Relaxed crystal structures

CuTi4S8 (F-43m), relaxed in r2SCAN:
{"group": "F-43m", "cell": {"a": 9.918}, "sites": [["Cu", "4a", 0, 0, 0], ["Ti", "16e", 0.3785, 0.3785, 0.3785], ["S", "16e", 0.6216, 0.6216, 0.6216], ["S", "16e", 0.1302, 0.1302, 0.1302]]}

LiTi4S8 (F-43m), relaxed in r2SCAN:
{"group": "F-43m", "cell": {"a": 10.007}, "sites": [["Li", "4a", 0, 0, 0], ["Ti", "16e", 0.3784, 0.3784, 0.3784], ["S", "16e", 0.6203, 0.6203, 0.6203], ["S", "16e", 0.1331, 0.1331, 0.1331]]}

LiCo4O8 (F-43m), relaxed in r2SCAN:
{"group": "F-43m", "cell": {"a": 7.911}, "sites": [["Li", "4a", 0, 0, 0], ["Co", "16e", 0.3749, 0.3749, 0.3749], ["O", "16e", 0.6081, 0.6081, 0.6081], ["O", "16e", 0.1383, 0.1383, 0.1383]]}

MgTi4S8 (F-43m), relaxed in r2SCAN:
{"group": "F-43m", "cell": {"a": 10.13}, "sites": [["Mg", "4a", 0, 0, 0], ["Ti", "16e", 0.3828, 0.3828, 0.3828], ["S", "16e", 0.62, 0.62, 0.62], ["S", "16e", 0.1359, 0.1359, 0.1359]]}

NaTi4S8 (F-43m), relaxed in r2SCAN:
{"group": "F-43m", "cell": {"a": 10.227}, "sites": [["Na", "4a", 0, 0, 0], ["Ti", "16e", 0.379, 0.379, 0.379], ["S", "16e", 0.6177, 0.6177, 0.6177], ["S", "16e", 0.1397, 0.1397, 0.1397]]}

LiTi4S8 (F-43m), relaxed in PBEsol:
{"group": "F-43m", "cell": {"a": 9.867}, "sites": [["Li", "4a", 0, 0, 0], ["Ti", "16e", 0.3787, 0.3787, 0.3787], ["S", "16e", 0.6222, 0.6222, 0.6222], ["S", "16e", 0.1324, 0.1324, 0.1324]]}

CuV4S8 (F-43m), no spin, relaxed in r2SCAN:
{"group": "F-43m", "cell": {"a": 9.555}, "sites": [["Cu", "4a", 0, 0, 0], ["V", "16e", 0.3898, 0.3898, 0.3898], ["S", "16e", 0.6276, 0.6276, 0.6276], ["S", "16e", 0.1341, 0.1341, 0.1341]]}

CuNb4S8 (F-43m), relaxed in PBEsol:
{"group": "F-43m", "cell": {"a": 9.829}, "sites": [["Cu", "4a", 0, 0, 0], ["Nb", "16e", 0.3878, 0.3878, 0.3878], ["S", "16e", 0.6325, 0.6325, 0.6325], ["S", "16e", 0.13, 0.13, 0.13]]}

LiSn4S8 (F-43m), relaxed in r2SCAN:
{"group": "F-43m", "cell": {"a": 10.581}, "sites": [["Li", "4a", 0, 0, 0], ["Sn", "16e", 0.3778, 0.3778, 0.3778], ["S", "16e", 0.6229, 0.6229, 0.6229], ["S", "16e", 0.1308, 0.1308, 0.1308]]}

LiSn4Se4S4 (F-43m), relaxed in r2SCAN:
{"group": "F-43m", "cell": {"a": 10.781}, "sites": [["Li", "4a", 0, 0, 0], ["Sn", "16e", 0.3758, 0.3758, 0.3758], ["Se", "16e", 0.6286, 0.6286, 0.6286], ["S", "16e", 0.1325, 0.1325, 0.1325]]}

LiSn4Se8 (C2/m), relaxed in r2SCAN:
{"group": "C2/m", "cell": {"a": 13.397, "b": 7.747, "c": 9.373, "beta": 135.09}, "sites": [["Li", "2a", 0, 0, 0], ["Sn", "4h", 0, 0.256, 0.5], ["Sn", "4i", 0.261, 0, 0.5181], ["Se", "4i", 0.0271, 0, 0.7285], ["Se", "4i", 0.4585, 0, 0.2527], ["Se", "8j", 0.2129, 0.2432, 0.2579]]}

LiSn4Se8 (R3m), relaxed in r2SCAN:
{"group": "R3m", "cell": {"a": 7.775, "c": 39.195}, "sites": [["Sn", "3a", 0, 0, 0.997], ["Li", "3a", 0, 0, 0.511], ["Li", "3a", 0, 0, 0.242], ["Sn", "3a", 0, 0, 0.7545], ["Sn", "9b", 0.497, 0.503, 0.251], ["Sn", "9b", 0.5007, 0.4993, 0.7511], ["Se", "3a", 0, 0, 0.1239], ["Se", "3a", 0, 0, 0.8794], ["Se", "3a", 0, 0, 0.6258], ["Se", "3a", 0, 0, 0.3776], ["Se", "9b", 0.8325, 0.1675, 0.0439], ["Se", "9b", 0.1648, 0.8352, 0.9592], ["Se", "9b", 0.8347, 0.1653, 0.5461], ["Se", "9b", 0.1627, 0.8373, 0.4588]]}

LiSn4Se8 (R-3m), relaxed in r2SCAN:
{"group": "R-3m", "cell": {"a": 7.773, "c": 19.281}, "sites": [["Li", "3a", 0, 0, 0], ["Sn", "3b", 0, 0, 0.5], ["Sn", "9e", 0.5, 0, 0], ["Se", "6c", 0, 0, 0.2522], ["Se", "18h", 0.166, 0.834, 0.0804]]}
